Relaxed surfaces of Rh (R3m)

Miller indices refer to the conventional cell with roughly a = 5.4 Å, c = 96.9 Å. A slab's termination, or an adsorbate's site, needn't be the most stable one. Unless it was free, the lattice is the bulk crystal's, which may come from another functional.

A (10-14) slab (Rh171), relaxed in r2SCAN with the first 57 atoms held:
171
Lattice="5.3664 0 0 0 32.8716 0 0 0 27.2597" pbc="T T F"
Rh 0 28.209 11.737
Rh 2.683 28.263 11.734
Rh 1.342 23.798 11.795
Rh 4.024 23.798 11.795
Rh 1.343 14.884 11.93
Rh 4.024 14.884 11.93
Rh 0 19.342 11.862
Rh 2.683 19.339 11.863
Rh 0 10.433 11.995
Rh 2.683 10.421 11.998
Rh 0 1.529 12.063
Rh 2.683 1.485 12.135
Rh 1.339 5.966 12.065
Rh 4.028 5.966 12.065
Rh 0 30.67 12.801
Rh 2.683 30.737 12.83
Rh 1.348 26.25 12.906
Rh 4.019 26.25 12.906
Rh 1.341 17.33 13.037
Rh 4.025 17.33 13.037
Rh 0 21.786 12.97
Rh 2.683 21.791 12.97
Rh 0 12.872 13.104
Rh 2.683 12.871 13.104
Rh 0 3.98 13.233
Rh 2.683 3.951 13.229
Rh 1.342 8.415 13.171
Rh 4.024 8.415 13.171
Rh 0 -0.002 13.998
Rh 1.348 28.699 14.006
Rh 4.019 28.699 14.006
Rh 1.341 19.78 14.144
Rh 4.025 19.78 14.144
Rh 0 24.237 14.078
Rh 2.683 24.242 14.076
Rh 0 15.317 14.212
Rh 2.683 15.322 14.21
Rh 0 6.403 14.342
Rh 1.342 10.859 14.279
Rh 4.024 10.859 14.279
Rh 1.396 1.985 14.437
Rh 3.971 1.985 14.437
Rh 2.683 6.379 14.35
Rh 1.377 31.119 15.143
Rh 3.99 31.119 15.143
Rh 0 26.706 15.181
Rh 2.683 26.686 15.177
Rh 0 17.768 15.319
Rh 2.683 17.771 15.318
Rh 1.342 22.228 15.251
Rh 4.024 22.228 15.251
Rh 1.342 13.31 15.386
Rh 4.025 13.31 15.386
Rh 1.333 4.392 15.526
Rh 4.033 4.392 15.526
Rh 0 8.849 15.454
Rh 2.683 8.853 15.452
Rh 0 27.274 7.292
Rh 2.683 27.276 7.287
Rh 0 18.429 7.441
Rh 2.683 18.43 7.439
Rh 1.343 22.876 7.367
Rh 4.023 22.876 7.367
Rh 1.342 13.983 7.508
Rh 4.025 13.983 7.508
Rh 2.683 0.96 7.599
Rh 1.342 5.125 7.628
Rh 4.024 5.125 7.628
Rh 0 9.541 7.57
Rh 2.683 9.54 7.575
Rh 1.344 25.306 8.312
Rh 4.023 25.306 8.312
Rh 0 29.67 8.328
Rh 2.683 29.661 8.332
Rh 1.341 16.436 8.438
Rh 4.026 16.436 8.438
Rh 0 20.884 8.373
Rh 2.683 20.884 8.374
Rh 0 11.987 8.505
Rh 2.683 11.987 8.504
Rh 0 3.137 8.647
Rh 1.344 7.55 8.575
Rh 4.022 7.55 8.575
Rh 2.683 3.178 8.684
Rh 0 32.021 9.125
Rh 2.683 31.978 9.182
Rh 0 23.356 9.541
Rh 2.683 23.355 9.541
Rh 1.341 27.747 9.479
Rh 4.026 27.747 9.479
Rh 1.342 18.918 9.601
Rh 4.024 18.918 9.601
Rh 1.34 10.013 9.738
Rh 4.026 10.013 9.738
Rh 0 14.463 9.67
Rh 2.683 14.461 9.67
Rh 1.335 1.186 9.839
Rh 4.032 1.186 9.839
Rh 0 5.553 9.813
Rh 2.683 5.573 9.806
Rh 0 25.787 10.637
Rh 1.332 30.282 10.59
Rh 4.034 30.282 10.59
Rh 1.342 21.346 10.704
Rh 4.025 21.346 10.704
Rh 2.683 25.805 10.651
Rh 1.341 12.439 10.835
Rh 4.025 12.439 10.835
Rh 0 16.896 10.768
Rh 2.683 16.894 10.767
Rh 0 7.978 10.897
Rh 2.683 7.993 10.908
Rh 1.344 3.527 10.984
Rh 4.023 3.527 10.984
Rh 1.341 24.666 16.346
Rh 4.025 24.666 16.346
Rh 0 29.13 16.281
Rh 2.683 29.093 16.284
Rh 0 20.213 16.415
Rh 2.683 20.213 16.414
Rh 0 11.304 16.545
Rh 2.683 11.305 16.545
Rh 1.342 15.757 16.482
Rh 4.024 15.757 16.482
Rh 2.683 2.379 16.644
Rh 1.346 6.85 16.614
Rh 4.021 6.85 16.614
Rh 0 2.352 16.679
Rh 2.683 31.54 17.329
Rh 0 31.605 17.318
Rh 1.336 27.102 17.444
Rh 4.03 27.102 17.444
Rh 0 22.644 17.512
Rh 2.683 22.638 17.512
Rh 2.683 13.729 17.649
Rh 1.341 18.188 17.58
Rh 4.025 18.188 17.58
Rh 1.341 9.289 17.711
Rh 4.025 9.289 17.711
Rh 0 13.733 17.651
Rh 0 4.859 17.757
Rh 2.683 4.869 17.779
Rh 2.683 0.888 18.636
Rh 1.336 29.583 18.581
Rh 4.03 29.583 18.581
Rh 1.342 20.669 18.742
Rh 4.025 20.669 18.742
Rh 0 25.135 18.671
Rh 2.683 25.128 18.677
Rh 0 16.213 18.806
Rh 2.683 16.213 18.81
Rh 0 7.324 18.931
Rh 2.683 7.318 18.929
Rh 1.342 11.757 18.87
Rh 4.025 11.757 18.87
Rh 1.286 2.908 18.958
Rh 4.08 2.908 18.958
Rh 1.25 31.939 19.523
Rh 4.117 31.939 19.523
Rh 0 27.605 19.603
Rh 2.683 27.612 19.586
Rh 0 18.673 19.742
Rh 2.683 18.671 19.74
Rh 1.341 23.135 19.671
Rh 4.026 23.135 19.671
Rh 1.341 14.218 19.811
Rh 4.025 14.218 19.811
Rh 1.341 5.332 19.94
Rh 4.025 5.332 19.94
Rh 0 9.762 19.882
Rh 2.683 9.761 19.881

A (0 1 -1 11) slab (Rh171), relaxed in r2SCAN with the first 86 atoms held:
171
Lattice="5.3664 0 0 2.6832 36.5038 0 0 0 29.0885" pbc="T T F"
Rh 2.683 17.384 11.645
Rh 5.366 17.381 11.643
Rh 3.99 32.251 11.633
Rh 6.743 32.251 11.633
Rh 1.333 2.472 11.662
Rh 4.033 2.472 11.662
Rh 5.366 34.333 11.833
Rh 2.683 4.758 11.987
Rh 5.366 4.782 11.997
Rh 4.025 19.685 11.984
Rh 6.708 19.685 11.984
Rh 1.342 7.085 12.34
Rh 4.024 7.085 12.34
Rh 2.683 21.989 12.325
Rh 5.366 21.985 12.323
Rh 2.683 9.384 12.678
Rh 5.366 9.395 12.684
Rh 4.024 24.29 12.663
Rh 6.709 24.29 12.663
Rh 1.342 11.69 13.019
Rh 4.025 11.69 13.019
Rh 2.683 26.613 13.014
Rh 5.366 26.599 12.998
Rh 4.031 28.903 13.343
Rh 6.702 28.903 13.343
Rh 2.683 13.99 13.357
Rh 5.366 13.995 13.359
Rh 3.971 35.608 13.418
Rh 6.762 35.608 13.418
Rh 2.683 31.194 13.634
Rh 2.683 1.414 13.726
Rh 5.366 1.394 13.704
Rh 1.342 16.296 13.699
Rh 4.024 16.296 13.699
Rh 5.366 31.229 13.699
Rh 2.683 18.6 14.039
Rh 5.366 18.598 14.038
Rh 1.344 3.695 14.056
Rh 4.022 3.695 14.056
Rh 2.683 6.001 14.394
Rh 5.366 5.996 14.393
Rh 4.024 20.904 14.379
Rh 6.709 20.904 14.379
Rh 1.342 8.299 14.732
Rh 4.024 8.299 14.732
Rh 2.683 23.21 14.721
Rh 5.366 23.205 14.719
Rh 2.683 10.604 15.074
Rh 5.366 10.605 15.074
Rh 4.019 25.51 15.063
Rh 6.714 25.51 15.063
Rh 1.343 12.909 15.415
Rh 4.024 12.909 15.415
Rh 2.683 27.813 15.407
Rh 5.366 27.769 15.376
Rh 5.366 34.488 15.419
Rh 2.683 34.567 15.39
Rh 4.06 30.081 15.743
Rh 6.673 30.081 15.743
Rh 1.35 0.303 15.772
Rh 4.016 0.303 15.772
Rh 2.683 15.211 15.753
Rh 5.366 15.214 15.755
Rh 2.683 32.163 15.943
Rh 2.683 2.613 16.107
Rh 5.366 2.588 16.097
Rh 1.342 17.516 16.094
Rh 4.025 17.516 16.094
Rh 2.683 19.816 16.433
Rh 5.366 19.819 16.435
Rh 1.341 4.915 16.45
Rh 4.026 4.915 16.45
Rh 2.683 7.226 16.794
Rh 5.366 7.214 16.788
Rh 4.025 22.121 16.773
Rh 6.707 22.121 16.773
Rh 1.342 9.52 17.129
Rh 4.025 9.52 17.129
Rh 2.683 24.43 17.108
Rh 5.366 24.444 17.124
Rh 2.683 11.826 17.469
Rh 5.366 11.82 17.467
Rh 4.019 26.734 17.453
Rh 6.714 26.734 17.453
Rh 4.079 33.439 17.528
Rh 6.654 33.439 17.528
Rh 2.684 2.46 7.307
Rh 5.367 2.518 7.295
Rh 5.366 0.065 7.637
Rh 1.351 4.711 7.613
Rh 4.016 4.712 7.613
Rh 2.683 7.008 7.947
Rh 5.366 6.983 7.951
Rh 1.342 9.288 8.284
Rh 4.025 9.288 8.285
Rh 2.683 11.578 8.626
Rh 5.366 11.576 8.623
Rh 1.342 13.872 8.959
Rh 4.025 13.872 8.959
Rh 1.362 1.293 9.278
Rh 4.005 1.292 9.278
Rh 2.684 16.17 9.297
Rh 5.367 16.169 9.294
Rh 2.683 3.576 9.619
Rh 5.366 3.626 9.64
Rh 4.024 18.47 9.633
Rh 6.708 18.47 9.633
Rh 1.341 5.892 9.97
Rh 4.025 5.892 9.969
Rh 2.683 20.772 9.972
Rh 5.366 20.776 9.973
Rh 2.684 8.188 10.297
Rh 5.366 8.194 10.302
Rh 4.024 23.074 10.31
Rh 6.709 23.073 10.31
Rh 1.34 10.489 10.639
Rh 4.026 10.488 10.64
Rh 2.683 25.37 10.655
Rh 5.367 25.384 10.656
Rh 2.683 12.787 10.977
Rh 5.366 12.787 10.976
Rh 4.031 27.689 10.997
Rh 6.701 27.689 10.997
Rh 2.684 0.219 11.212
Rh 5.367 0.191 11.307
Rh 1.341 15.084 11.315
Rh 4.025 15.084 11.315
Rh 2.683 29.943 11.282
Rh 5.366 29.993 11.332
Rh 1.341 14.123 17.799
Rh 4.025 14.123 17.799
Rh 2.683 28.997 17.811
Rh 5.366 28.98 17.783
Rh 2.683 35.724 17.807
Rh 5.366 35.735 17.772
Rh 1.336 1.512 18.12
Rh 4.03 1.512 18.12
Rh 2.683 16.422 18.135
Rh 5.367 16.423 18.136
Rh 2.683 3.825 18.461
Rh 5.366 3.823 18.456
Rh 4.025 18.72 18.477
Rh 6.708 18.72 18.477
Rh 1.341 6.126 18.801
Rh 4.025 6.126 18.801
Rh 2.683 21.021 18.817
Rh 5.366 21.021 18.819
Rh 2.683 8.432 19.141
Rh 5.366 8.427 19.138
Rh 4.025 23.329 19.13
Rh 6.708 23.329 19.131
Rh 1.342 10.736 19.48
Rh 4.025 10.736 19.48
Rh 2.683 25.612 19.487
Rh 5.367 25.616 19.488
Rh 2.683 13.038 19.817
Rh 5.366 13.036 19.817
Rh 4.027 27.905 19.814
Rh 6.706 27.905 19.814
Rh 1.342 15.338 20.154
Rh 4.024 15.338 20.154
Rh 2.683 17.633 20.492
Rh 5.366 17.633 20.492
Rh 4.025 19.93 20.826
Rh 6.708 19.93 20.826
Rh 2.683 22.239 21.16
Rh 5.367 22.24 21.16
Rh 4.025 24.496 21.505
Rh 6.708 24.497 21.505
Rh 2.683 26.75 21.768
Rh 5.367 26.759 21.765

A (1 0 -1 16) slab (Rh171), relaxed in r2SCAN with the first 60 atoms held:
171
Lattice="5.3664 0 0 0 40.7003 0 0 0 24.9442" pbc="T T F"
Rh 2.683 29.871 10.402
Rh 1.336 22.824 10.926
Rh 4.031 22.824 10.926
Rh 1.307 25.497 10.856
Rh 4.06 25.497 10.856
Rh 1.336 20.141 11.041
Rh 4.031 20.141 11.041
Rh 1.341 17.452 11.148
Rh 4.025 17.452 11.148
Rh 1.342 14.769 11.255
Rh 4.024 14.769 11.255
Rh 1.341 12.083 11.364
Rh 4.025 12.083 11.364
Rh 1.341 9.397 11.473
Rh 4.025 9.397 11.473
Rh 1.343 6.714 11.581
Rh 4.024 6.714 11.581
Rh 1.342 4.028 11.69
Rh 4.025 4.028 11.69
Rh 1.341 1.34 11.8
Rh 4.025 1.34 11.8
Rh 1.341 39.36 11.906
Rh 4.026 39.36 11.906
Rh 1.344 36.675 12.016
Rh 4.022 36.675 12.016
Rh 1.333 33.989 12.129
Rh 4.033 33.989 12.129
Rh 1.396 31.35 12.235
Rh 3.971 31.35 12.235
Rh 2.683 26.948 12.646
Rh 0 26.875 12.651
Rh 0 29.378 12.734
Rh 0 24.198 12.804
Rh 2.683 24.245 12.777
Rh 0 21.55 12.876
Rh 2.683 21.569 12.87
Rh 0 18.871 12.988
Rh 2.683 18.867 12.992
Rh 0 16.184 13.099
Rh 2.683 16.181 13.101
Rh 0 13.497 13.208
Rh 2.683 13.499 13.207
Rh 0 10.812 13.316
Rh 2.683 10.815 13.314
Rh 0 8.125 13.427
Rh 2.683 8.129 13.423
Rh 0 5.443 13.533
Rh 2.683 5.442 13.533
Rh 0 2.766 13.635
Rh 2.683 2.756 13.644
Rh 0 0.074 13.748
Rh 2.683 0.071 13.751
Rh 0 38.069 13.873
Rh 2.683 38.087 13.855
Rh 2.683 32.708 14.004
Rh 0 35.396 13.96
Rh 2.683 35.424 13.951
Rh 0 32.701 14.088
Rh 1.377 28.327 14.542
Rh 3.99 28.327 14.542
Rh 1.345 19.974 7.336
Rh 4.022 19.974 7.336
Rh 1.343 22.644 7.282
Rh 4.023 22.644 7.282
Rh 1.339 17.314 7.435
Rh 4.028 17.314 7.435
Rh 1.341 14.618 7.537
Rh 4.025 14.618 7.537
Rh 1.342 11.931 7.648
Rh 4.024 11.931 7.648
Rh 1.341 9.246 7.756
Rh 4.025 9.246 7.756
Rh 1.341 6.562 7.865
Rh 4.025 6.562 7.865
Rh 1.342 3.88 7.974
Rh 4.025 3.88 7.974
Rh 1.342 1.193 8.083
Rh 4.025 1.193 8.083
Rh 1.342 39.206 8.189
Rh 4.024 39.206 8.189
Rh 1.345 36.531 8.298
Rh 4.021 36.531 8.298
Rh 1.341 33.835 8.399
Rh 4.025 33.835 8.399
Rh 1.352 31.17 8.515
Rh 4.014 31.17 8.515
Rh 1.258 28.554 8.641
Rh 4.109 28.554 8.641
Rh 0 24.107 9.007
Rh 2.683 24.13 8.955
Rh 2.683 26.615 8.982
Rh 0 21.4 9.104
Rh 2.683 21.383 9.115
Rh 0 18.718 9.21
Rh 2.683 18.702 9.209
Rh 0 16.031 9.3
Rh 2.683 16.036 9.297
Rh 0 13.349 9.407
Rh 2.683 13.351 9.408
Rh 0 10.664 9.519
Rh 2.683 10.66 9.518
Rh 0 7.978 9.627
Rh 2.683 7.98 9.626
Rh 0 5.294 9.736
Rh 2.683 5.294 9.738
Rh 0 2.608 9.844
Rh 2.683 2.609 9.844
Rh 0 40.622 9.951
Rh 2.683 40.628 9.95
Rh 0 37.94 10.063
Rh 2.683 37.939 10.065
Rh 0 35.247 10.156
Rh 2.683 35.244 10.162
Rh 0 29.914 10.34
Rh 0 32.585 10.276
Rh 2.683 32.582 10.286
Rh 1.349 25.652 14.581
Rh 4.018 25.652 14.581
Rh 2.683 30.37 14.588
Rh 1.344 22.947 14.722
Rh 4.022 22.947 14.722
Rh 1.342 20.283 14.838
Rh 4.024 20.283 14.838
Rh 1.342 17.606 14.946
Rh 4.024 17.606 14.946
Rh 1.341 14.913 15.053
Rh 4.026 14.913 15.053
Rh 0 30.473 15.125
Rh 1.341 12.228 15.162
Rh 4.025 12.228 15.162
Rh 1.343 9.548 15.27
Rh 4.024 9.548 15.27
Rh 1.341 6.863 15.378
Rh 4.025 6.863 15.378
Rh 1.342 4.173 15.489
Rh 4.025 4.173 15.489
Rh 1.341 1.491 15.599
Rh 4.026 1.491 15.599
Rh 1.341 39.509 15.69
Rh 4.026 39.509 15.69
Rh 1.344 36.806 15.784
Rh 4.023 36.806 15.784
Rh 1.318 34.125 15.922
Rh 4.048 34.125 15.922
Rh 0 27.014 16.343
Rh 2.683 26.957 16.423
Rh 2.683 32.02 16.394
Rh 0 24.38 16.46
Rh 2.683 24.375 16.465
Rh 0 21.699 16.601
Rh 2.683 21.706 16.601
Rh 0 19.007 16.713
Rh 2.683 19.011 16.713
Rh 0 16.33 16.813
Rh 2.683 16.329 16.811
Rh 0 13.645 16.923
Rh 2.683 13.647 16.924
Rh 0 10.961 17.034
Rh 2.683 10.962 17.034
Rh 0 8.278 17.139
Rh 2.683 8.276 17.14
Rh 0 5.595 17.248
Rh 2.683 5.595 17.248
Rh 0 2.906 17.359
Rh 2.683 2.907 17.36
Rh 0 0.202 17.46
Rh 2.683 0.205 17.463
Rh 0 35.588 17.64
Rh 2.683 35.572 17.639
Rh 0 38.235 17.557
Rh 2.683 38.241 17.556

A (01-12) slab (Rh171), relaxed in r2SCAN with the first 86 atoms held:
171
Lattice="5.3664 0 0 0 32.4306 0 0 0 29.8771" pbc="T T F"
Rh 1.35 3.34 11.64
Rh 4.016 3.34 11.64
Rh 0 12.158 11.703
Rh 2.683 12.159 11.703
Rh 1.342 20.977 11.771
Rh 4.024 20.977 11.771
Rh 0 29.767 11.796
Rh 2.683 29.823 11.842
Rh 0 1.124 12.137
Rh 2.683 1.061 12.194
Rh 1.341 9.896 12.264
Rh 4.025 9.896 12.264
Rh 0 18.714 12.332
Rh 2.683 18.717 12.333
Rh 1.348 27.537 12.397
Rh 4.019 27.537 12.397
Rh 0 7.642 12.825
Rh 2.683 7.638 12.825
Rh 1.342 16.455 12.894
Rh 4.024 16.455 12.894
Rh 0 25.294 12.964
Rh 2.683 25.275 12.955
Rh 1.339 5.381 13.389
Rh 4.028 5.381 13.389
Rh 0 14.198 13.454
Rh 2.683 14.193 13.455
Rh 1.341 23.012 13.523
Rh 4.025 23.012 13.523
Rh 0 31.541 13.563
Rh 2.683 3.119 13.938
Rh 0 3.146 13.951
Rh 1.342 11.937 14.016
Rh 4.025 11.937 14.016
Rh 0 20.755 14.085
Rh 2.683 20.751 14.084
Rh 1.377 29.539 14.17
Rh 3.99 29.539 14.17
Rh 1.396 0.893 14.544
Rh 3.971 0.893 14.544
Rh 0 9.687 14.578
Rh 2.683 9.674 14.578
Rh 1.342 18.495 14.646
Rh 4.025 18.495 14.646
Rh 0 27.314 14.721
Rh 2.683 27.261 14.709
Rh 1.342 7.42 15.139
Rh 4.024 7.42 15.139
Rh 0 16.237 15.207
Rh 2.683 16.234 15.206
Rh 1.336 25.052 15.279
Rh 4.031 25.052 15.279
Rh 2.683 5.134 15.698
Rh 0 5.159 15.697
Rh 1.343 13.976 15.769
Rh 4.024 13.976 15.769
Rh 0 22.796 15.837
Rh 2.683 22.79 15.837
Rh 1.333 2.896 16.266
Rh 4.033 2.896 16.266
Rh 0 11.715 16.33
Rh 2.683 11.714 16.329
Rh 1.341 20.533 16.397
Rh 4.025 20.533 16.397
Rh 2.683 29.323 16.422
Rh 0 29.379 16.468
Rh 0 0.617 16.821
Rh 2.683 0.68 16.764
Rh 1.342 9.452 16.89
Rh 4.024 9.452 16.89
Rh 0 18.273 16.959
Rh 2.683 18.27 16.959
Rh 1.336 27.093 17.024
Rh 4.031 27.093 17.024
Rh 0 7.194 17.452
Rh 2.683 7.198 17.451
Rh 1.341 16.011 17.52
Rh 4.025 16.011 17.52
Rh 0 24.831 17.581
Rh 2.683 24.85 17.59
Rh 1.344 4.937 18.015
Rh 4.022 4.937 18.015
Rh 0 13.749 18.081
Rh 2.683 13.754 18.08
Rh 1.342 22.568 18.149
Rh 4.024 22.568 18.149
Rh 2.683 31.097 18.19
Rh 0 30.1 7.41
Rh 2.683 30.102 7.363
Rh 1.333 27.926 7.856
Rh 4.033 27.926 7.856
Rh 0 8.013 8.321
Rh 2.683 8.018 8.322
Rh 0 25.703 8.389
Rh 2.683 25.719 8.413
Rh 1.345 5.808 8.839
Rh 4.022 5.808 8.839
Rh 2.683 32.096 8.84
Rh 1.338 23.443 8.953
Rh 4.029 23.443 8.953
Rh 0 3.594 9.342
Rh 2.683 3.588 9.356
Rh 1.341 12.322 9.498
Rh 4.026 12.322 9.498
Rh 0 21.199 9.501
Rh 2.683 21.199 9.503
Rh 1.336 30.06 9.618
Rh 4.031 30.06 9.618
Rh 1.283 1.339 9.915
Rh 4.084 1.339 9.915
Rh 0 10.123 9.914
Rh 2.683 10.127 9.911
Rh 1.341 18.947 10.061
Rh 4.025 18.947 10.061
Rh 0 27.741 10.103
Rh 2.683 27.766 10.124
Rh 1.342 7.888 10.534
Rh 4.025 7.888 10.534
Rh 0 16.684 10.626
Rh 2.683 16.681 10.627
Rh 1.345 25.495 10.662
Rh 4.022 25.495 10.662
Rh 0 5.582 11.114
Rh 2.683 5.601 11.114
Rh 1.342 14.427 11.104
Rh 4.025 14.427 11.104
Rh 0 23.24 11.228
Rh 2.683 23.238 11.221
Rh 0 2.698 18.539
Rh 2.683 2.717 18.561
Rh 1.342 11.502 18.634
Rh 4.025 11.502 18.634
Rh 0 20.3 18.701
Rh 2.683 20.302 18.702
Rh 1.314 29.05 18.723
Rh 4.052 29.05 18.723
Rh 1.299 0.464 19.161
Rh 4.067 0.464 19.161
Rh 0 9.241 19.181
Rh 2.683 9.247 19.183
Rh 1.342 18.052 19.256
Rh 4.025 18.052 19.256
Rh 0 26.8 19.318
Rh 2.683 26.834 19.312
Rh 1.342 6.997 19.791
Rh 4.024 6.997 19.791
Rh 0 15.795 19.799
Rh 2.683 15.798 19.798
Rh 1.348 24.583 19.862
Rh 4.019 24.583 19.862
Rh 0 4.739 20.265
Rh 2.683 4.744 20.263
Rh 1.342 13.504 20.372
Rh 4.025 13.504 20.372
Rh 0 22.324 20.42
Rh 2.683 22.333 20.419
Rh 1.342 2.558 20.843
Rh 4.024 2.558 20.843
Rh 0 11.269 20.989
Rh 2.683 11.271 20.986
Rh 1.341 20.08 20.975
Rh 4.026 20.08 20.975
Rh 0 0.416 21.348
Rh 2.683 0.416 21.328
Rh 1.341 9.071 21.397
Rh 4.025 9.071 21.397
Rh 0 17.811 21.527
Rh 2.683 17.813 21.526
Rh 1.342 15.58 22.075
Rh 4.025 15.58 22.075
Rh 0 13.379 22.583
Rh 2.683 13.38 22.584

A (01-12) slab (Rh171), relaxed in r2SCAN with the first 61 atoms held:
171
Lattice="5.3664 0 0 0 32.4306 0 0 0 27.8002" pbc="T T F"
Rh 1.336 25.052 11.378
Rh 4.031 25.052 11.378
Rh 2.683 5.134 11.797
Rh 0 5.159 11.796
Rh 1.343 13.976 11.868
Rh 4.024 13.976 11.868
Rh 0 22.796 11.936
Rh 2.683 22.79 11.936
Rh 1.333 2.896 12.365
Rh 4.033 2.896 12.365
Rh 0 11.715 12.429
Rh 2.683 11.714 12.429
Rh 1.341 20.533 12.497
Rh 4.025 20.533 12.497
Rh 2.683 29.323 12.522
Rh 0 29.379 12.568
Rh 0 0.617 12.92
Rh 2.683 0.68 12.863
Rh 1.342 9.452 12.989
Rh 4.024 9.452 12.989
Rh 0 18.273 13.058
Rh 2.683 18.27 13.058
Rh 1.336 27.093 13.123
Rh 4.031 27.093 13.123
Rh 0 7.194 13.551
Rh 2.683 7.198 13.551
Rh 1.341 16.011 13.619
Rh 4.025 16.011 13.619
Rh 0 24.831 13.68
Rh 2.683 24.85 13.689
Rh 1.344 4.937 14.114
Rh 4.022 4.937 14.114
Rh 0 13.749 14.18
Rh 2.683 13.754 14.18
Rh 1.342 22.568 14.248
Rh 4.024 22.568 14.248
Rh 2.683 31.097 14.289
Rh 0 2.675 14.664
Rh 2.683 2.702 14.676
Rh 1.342 11.493 14.742
Rh 4.025 11.493 14.742
Rh 0 20.307 14.81
Rh 2.683 20.311 14.81
Rh 1.307 29.095 14.895
Rh 4.06 29.095 14.895
Rh 1.287 0.449 15.269
Rh 4.079 0.449 15.269
Rh 0 9.23 15.303
Rh 2.683 9.243 15.304
Rh 1.341 18.051 15.371
Rh 4.025 18.051 15.371
Rh 0 26.817 15.434
Rh 2.683 26.87 15.446
Rh 1.341 6.976 15.865
Rh 4.026 6.976 15.865
Rh 0 15.79 15.932
Rh 2.683 15.793 15.933
Rh 1.348 24.608 16.004
Rh 4.019 24.608 16.004
Rh 0 4.69 16.423
Rh 2.683 4.715 16.422
Rh 0 5.567 7.292
Rh 2.683 5.589 7.283
Rh 1.342 14.357 7.362
Rh 4.025 14.357 7.362
Rh 0 23.162 7.444
Rh 2.683 23.157 7.44
Rh 1.353 3.39 7.8
Rh 4.013 3.39 7.8
Rh 0 12.153 7.868
Rh 2.683 12.155 7.869
Rh 1.341 20.953 7.937
Rh 4.025 20.953 7.937
Rh 0 29.58 8.032
Rh 2.683 29.643 8.112
Rh 0 1.259 8.298
Rh 2.683 1.181 8.356
Rh 1.341 9.923 8.415
Rh 4.026 9.923 8.415
Rh 0 18.721 8.483
Rh 2.683 18.722 8.483
Rh 1.351 27.447 8.571
Rh 4.016 27.447 8.571
Rh 0 7.668 8.895
Rh 2.683 7.671 8.892
Rh 1.342 16.465 8.956
Rh 4.025 16.465 8.956
Rh 2.683 25.25 9.014
Rh 0 25.256 9.044
Rh 1.343 5.424 9.514
Rh 4.024 5.424 9.514
Rh 0 14.216 9.577
Rh 2.683 14.213 9.577
Rh 0 31.528 9.574
Rh 1.343 22.999 9.659
Rh 4.023 22.999 9.659
Rh 2.683 3.121 10.074
Rh 0 3.16 10.079
Rh 1.341 11.929 10.149
Rh 4.025 11.929 10.149
Rh 0 20.728 10.22
Rh 2.683 20.725 10.217
Rh 1.359 29.549 10.316
Rh 4.008 29.549 10.316
Rh 1.373 0.879 10.634
Rh 3.993 0.879 10.634
Rh 0 9.672 10.682
Rh 2.683 9.664 10.683
Rh 1.341 18.473 10.752
Rh 4.025 18.473 10.752
Rh 2.683 27.246 10.825
Rh 0 27.29 10.843
Rh 1.343 7.422 11.233
Rh 4.024 7.422 11.233
Rh 0 16.232 11.3
Rh 2.683 16.231 11.299
Rh 1.342 13.534 16.501
Rh 4.025 13.534 16.501
Rh 0 22.342 16.567
Rh 2.683 22.352 16.576
Rh 1.348 2.471 16.968
Rh 4.018 2.471 16.968
Rh 2.683 11.293 17.049
Rh 0 11.29 17.05
Rh 1.343 20.102 17.117
Rh 4.024 20.102 17.117
Rh 0 28.893 17.135
Rh 2.683 28.972 17.16
Rh 0 0.226 17.468
Rh 2.683 0.152 17.53
Rh 1.342 9.031 17.581
Rh 4.025 9.031 17.581
Rh 0 17.836 17.652
Rh 2.683 17.84 17.651
Rh 1.349 26.648 17.714
Rh 4.018 26.648 17.714
Rh 0 6.748 18.144
Rh 2.683 6.755 18.14
Rh 1.342 15.551 18.223
Rh 4.025 15.551 18.223
Rh 0 24.364 18.278
Rh 2.683 24.374 18.288
Rh 1.334 4.508 18.783
Rh 4.033 4.508 18.783
Rh 0 13.302 18.843
Rh 2.683 13.302 18.843
Rh 1.341 22.109 18.91
Rh 4.026 22.109 18.91
Rh 0 30.682 18.94
Rh 0 2.302 19.232
Rh 2.683 2.316 19.196
Rh 1.342 11.042 19.316
Rh 4.025 11.042 19.316
Rh 2.683 19.849 19.383
Rh 0 19.853 19.383
Rh 1.364 28.622 19.41
Rh 4.002 28.622 19.41
Rh 1.403 0.136 19.787
Rh 3.963 0.136 19.787
Rh 0 8.815 19.86
Rh 2.683 8.811 19.861
Rh 1.341 17.619 19.93
Rh 4.026 17.619 19.93
Rh 0 26.419 19.987
Rh 2.683 26.389 20.008
Rh 1.342 6.609 20.36
Rh 4.024 6.609 20.36
Rh 0 15.417 20.437
Rh 2.683 15.417 20.437
Rh 1.33 24.216 20.501
Rh 4.036 24.216 20.501
